Relaxed structures from a DFT study of these cases:
- the sublimation Ga2(C5H9O2)2(Et)4(s) → Ga2(C5H9O2)2(Et)4(g) (C5H9O2 has SMILES [O-]CC1CCCO1); molecular crystal, 4 formula units per primitive cell, hypothetical packing copied from the Al analogue
- the sublimation 1/2 Ga2(C5H9O2)2(Et)4(s) → GaC9H19O2(g) (C5H9O2 has SMILES [O-]CC1CCCO1); molecular crystal, 4 formula units per primitive cell, hypothetical packing copied from the Al analogue
- solid Ga2(C5H9O2)2(Et)4 (C5H9O2 has SMILES [O-]CC1CCCO1); molecular crystal, 4 formula units per primitive cell, hypothetical packing copied from the Al analogue
- gaseous Ga2(C5H9O2)2(Et)4 (C5H9O2 has SMILES [O-]CC1CCCO1); 4 formula units per primitive cell, hypothetical packing copied from the Al analogue
- gaseous GaC9H19O2, the monomer of Ga2(C5H9O2)2(Et)4 (C5H9O2 has SMILES [O-]CC1CCCO1); 4 formula units per primitive cell, hypothetical packing copied from the Al analogue

They can include metastable forms, forms that only their symmetry keeps from distorting, and reference structures, such as a clean host or a free molecule. Many lattices were held, and may come from another functional.

The crystal (GaC9H19O2), relaxed in rev-vdW-DF2 with the lattice free:
{"group": "P2_1/c", "cell": {"a": 15.205, "b": 7.97, "c": 22.329, "beta": 126.31}, "sites": [["C", "4e", 0.0155, 0.0576, 0.1992], ["C", "4e", 0.0623, 0.729, 0.8964], ["C", "4e", 0.0925, 0.6113, 0.3739], ["C", "4e", 0.0961, 0.7323, 0.9755], ["C", "4e", 0.1, 0.1233, 0.1891], ["C", "4e", 0.1138, 0.6758, 0.1469], ["C", "4e", 0.1473, 0.6285, 0.2243], ["C", "4e", 0.1806, 0.1795, 0.055], ["C", "4e", 0.2012, 0.2122, 0.3887], ["C", "4e", 0.2184, 0.1681, 0.6065], ["C", "4e", 0.2609, 0.0484, 0.3977], ["C", "4e", 0.3802, 0.5378, 0.7537], ["C", "4e", 0.415, 0.723, 0.5657], ["C", "4e", 0.4204, 0.7436, 0.8442], ["C", "4e", 0.4398, 0.6781, 0.2906], ["C", "4e", 0.457, 0.6679, 0.7572], ["C", "4e", 0.4623, 0.2184, 0.8979], ["C", "4e", 0.4756, 0.2124, 0.5782], ["Ga", "4e", 0.0994, 0.0159, 0.585], ["Ga", "4e", 0.4088, 0.0882, 0.4244], ["H", "4e", 0.0209, 0.5787, 0.7085], ["H", "4e", 0.026, 0.1209, 0.2468], ["H", "4e", 0.0362, 0.7464, 0.1155], ["H", "4e", 0.0667, 0.6492, 0.4844], ["H", "4e", 0.0816, 0.5593, 0.2206], ["H", "4e", 0.0936, 0.6136, 0.8879], ["H", "4e", 0.1083, 0.0389, 0.1534], ["H", "4e", 0.1205, 0.1903, 0.377], ["H", "4e", 0.1212, 0.5136, 0.4167], ["H", "4e", 0.1263, 0.0978, 0.0597], ["H", "4e", 0.1343, 0.2187, 0.9964], ["H", "4e", 0.1577, 0.6339, 0.3673], ["H", "4e", 0.1683, 0.7395, 0.2602], ["H", "4e", 0.1752, 0.7394, 0.6514], ["H", "4e", 0.1814, 0.1455, 0.2413], ["H", "4e", 0.1864, 0.731, 0.0152], ["H", "4e", 0.1874, 0.2096, 0.843], ["H", "4e", 0.2133, 0.5282, 0.8466], ["H", "4e", 0.2188, 0.5443, 0.2536], ["H", "4e", 0.2484, 0.2105, 0.9395], ["H", "4e", 0.2493, 0.1004, 0.067], ["H", "4e", 0.2654, 0.2076, 0.6653], ["H", "4e", 0.2715, 0.5281, 0.9427], ["H", "4e", 0.2742, 0.0901, 0.6015], ["H", "4e", 0.2984, 0.541, 0.6999], ["H", "4e", 0.3632, 0.6839, 0.3492], ["H", "4e", 0.3674, 0.7292, 0.5046], ["H", "4e", 0.3675, 0.606, 0.2472], ["H", "4e", 0.3861, 0.6112, 0.5789], ["H", "4e", 0.3922, 0.6657, 0.0833], ["H", "4e", 0.4117, 0.0915, 0.2638], ["H", "4e", 0.4136, 0.1492, 0.5817], ["H", "4e", 0.4143, 0.208, 0.8368], ["H", "4e", 0.4373, 0.6931, 0.702], ["H", "4e", 0.4415, 0.165, 0.0502], ["H", "4e", 0.4422, 0.1052, 0.9164], ["H", "4e", 0.4576, 0.1252, 0.7061], ["H", "4e", 0.4896, 0.0927, 0.1807], ["O", "4e", 0.0518, 0.5909, 0.9872], ["O", "4e", 0.0565, 0.2159, 0.6534], ["O", "4e", 0.3684, 0.5824, 0.8117], ["O", "4e", 0.4991, 0.6147, 0.9626]]}

A free molecule (18 C, 2 Ga, 38 H and 4 O atoms), relaxed in rev-vdW-DF2:
62
pbc="F F F"
H -0.599 -2.582 3.794
H -2.223 -3.192 3.422
H -1.987 -1.478 3.825
H 2.083 1.75 1.211
H 2.672 2.015 2.867
H 1 2.424 2.439
H 0.599 2.582 -3.794
H 2.223 3.192 -3.422
H 1.987 1.478 -3.825
H -2.083 -1.75 -1.211
H -2.672 -2.015 -2.867
H -1 -2.424 -2.439
H -2.475 1.473 4.688
H -0.713 1.652 4.397
H 2.475 -1.473 -4.688
H 0.713 -1.652 -4.397
H -2.052 2.465 -0.279
H -0.755 2.804 0.91
H 2.052 -2.465 0.279
H 0.755 -2.804 -0.91
H -2.349 3.886 4.368
H -1.034 3.727 3.176
H 2.349 -3.886 -4.368
H 1.034 -3.727 -3.176
H -2.99 3.943 1.706
H -3.992 2.96 2.803
H 2.99 -3.943 -1.706
H 3.992 -2.96 -2.803
H -3.326 1.176 1.35
H 3.326 -1.176 -1.35
H -2.282 -1.758 1.316
H -0.907 -2.865 1.271
H 1.046 0.22 3.708
H 2.19 -0.436 2.539
H 2.282 1.758 -1.316
H 0.907 2.865 -1.271
H -1.046 -0.22 -3.708
H -2.19 0.436 -2.539
O -1.818 1.038 2.758
O 1.818 -1.038 -2.758
O -0.88 0.837 0.227
O 0.88 -0.837 -0.227
C -1.545 -2.331 3.286
C 1.801 1.684 2.274
C 1.545 2.331 -3.286
C -1.801 -1.684 -2.274
C -1.711 1.824 3.968
C 1.711 -1.824 -3.968
C -1.504 2.048 0.59
C 1.504 -2.048 -0.59
C -1.964 3.267 3.546
C 1.964 -3.267 -3.546
C -2.975 3.091 2.401
C 2.975 -3.091 -2.401
C -2.497 1.804 1.722
C 2.497 -1.804 -1.722
C -1.322 -1.993 1.807
C 1.346 0.269 2.646
C 1.322 1.993 -1.807
C -1.346 -0.269 -2.646
Ga -0.118 -0.446 1.514
Ga 0.118 0.446 -1.514

A free molecule (18 C, 2 Ga, 38 H and 4 O atoms), relaxed in rev-vdW-DF2:
62
pbc="F F F"
H -1.056 -2.669 3.352
H 0.111 -1.681 2.446
H -0.816 -2.934 1.61
H -3.13 2.595 0.65
H -3.387 3.081 -1.037
H -1.736 2.834 -0.418
H 3.072 2.661 -1.535
H 3.678 1.178 -2.295
H 2.913 2.431 -3.29
H 1.626 -2.773 0.283
H 2.904 -2.413 -0.892
H 3.336 -2.939 0.746
H -4.332 -3.396 -1.247
H -4.483 -1.609 -1.331
H 3.964 3.484 1.309
H 4.176 1.702 1.303
H 0.401 -2.047 -2.388
H -0.975 -0.93 -2.649
H -0.694 1.951 2.515
H 0.713 0.857 2.686
H -4.223 -3.04 -3.672
H -3.296 -1.53 -3.462
H 3.942 3.011 3.717
H 3.054 1.484 3.46
H -1.491 -3.152 -3.867
H -2.332 -4.404 -2.921
H 1.214 3.028 3.994
H 1.991 4.349 3.088
H -0.99 -3.596 -1.12
H 0.626 3.59 1.283
H -2.058 -0.387 2.871
H -2.964 -1.639 2.014
H -2.476 0.852 -1.834
H -3.853 0.598 -0.758
H 0.688 2.003 -2.107
H 1.277 0.542 -2.905
H 2.378 -0.794 1.705
H 3.63 -0.422 0.515
O -2.591 -2.302 -0.879
O 2.249 2.347 0.942
O -0.226 -1.022 -0.699
O -0.091 1.023 0.764
C -0.882 -2.158 2.39
C -2.766 2.446 -0.381
C 2.858 1.916 -2.316
C 2.624 -2.322 0.172
C -3.84 -2.464 -1.586
C 3.514 2.521 1.618
C -0.526 -1.649 -1.93
C 0.228 1.598 2.014
C -3.459 -2.542 -3.058
C 3.175 2.518 3.102
C -2.136 -3.323 -2.992
C 1.829 3.26 3.11
C -1.495 -2.803 -1.699
C 1.165 2.785 1.812
C -1.982 -1.14 2.066
C -2.814 0.968 -0.789
C 1.496 1.251 -2.087
C 2.622 -0.857 0.629
Ga -1.681 -0.198 0.353
Ga 1.329 0.269 -0.373

A free molecule (9 C, 1 Ga, 19 H and 2 O atoms), relaxed in rev-vdW-DF2:
31
pbc="F F F"
H 0.033 3.167 2.254
H -0.651 2.613 3.794
H -1.351 2.058 2.262
H 2.726 0.105 -1.677
H 2.395 1.56 -2.645
H 1.106 0.387 -2.33
H 0.993 -3.153 0.173
H 1.052 -1.892 -1.093
H -2.664 0.338 -0.567
H -1.178 1.014 -1.315
H -2.522 -1.075 -2.546
H -0.74 -1.047 -2.522
H -1.198 -3.187 -1.425
H -2.606 -2.514 -0.565
H -0.994 -2.173 1.185
H 0.12 0.233 3.283
H 1.493 1.341 3.282
H 0.824 2.397 -0.794
H 2.47 2.205 -0.22
O 1.577 -1.292 0.846
O -0.866 -0.341 0.228
C -0.399 2.293 2.768
C 1.977 0.887 -1.876
C 0.806 -2.077 -0.02
C -1.646 0.101 -0.921
C -1.64 -1.074 -1.889
C -1.597 -2.283 -0.941
C -0.688 -1.813 0.19
C 0.558 1.094 2.751
C 1.6 1.636 -0.593
Ga 1.012 0.493 0.924

A free molecule (9 C, 1 Ga, 19 H and 2 O atoms), relaxed in rev-vdW-DF2:
31
pbc="F F F"
H 1.45 0.976 -3.079
H 2.421 -0.172 -2.139
H 3.22 1.15 -3.014
H -2.081 2.006 1.467
H -1.562 2.03 3.168
H -1.502 0.523 2.239
H -2.253 -0.262 -1.966
H -2.228 -0.072 -0.189
H 1.314 -2.301 1.071
H 0.597 -0.943 2.002
H -0.842 -3.284 1.638
H -1.663 -1.705 1.546
H -2.181 -2.64 -0.656
H -0.562 -3.371 -0.794
H -0.071 -1.338 -1.977
H 2.133 2.844 -1.479
H 3.055 1.689 -0.52
H 0.838 1.51 2.409
H 0.257 3.032 1.761
O -0.934 1.168 -1.277
O 0.483 -0.77 -0.065
C 2.327 0.89 -2.42
C -1.334 1.611 2.173
C -1.587 -0.058 -1.103
C 0.463 -1.601 1.132
C -0.875 -2.328 1.097
C -1.117 -2.501 -0.411
C -0.576 -1.205 -1.008
C 2.177 1.782 -1.182
C 0.092 1.941 1.718
Ga 0.541 1.399 -0.14
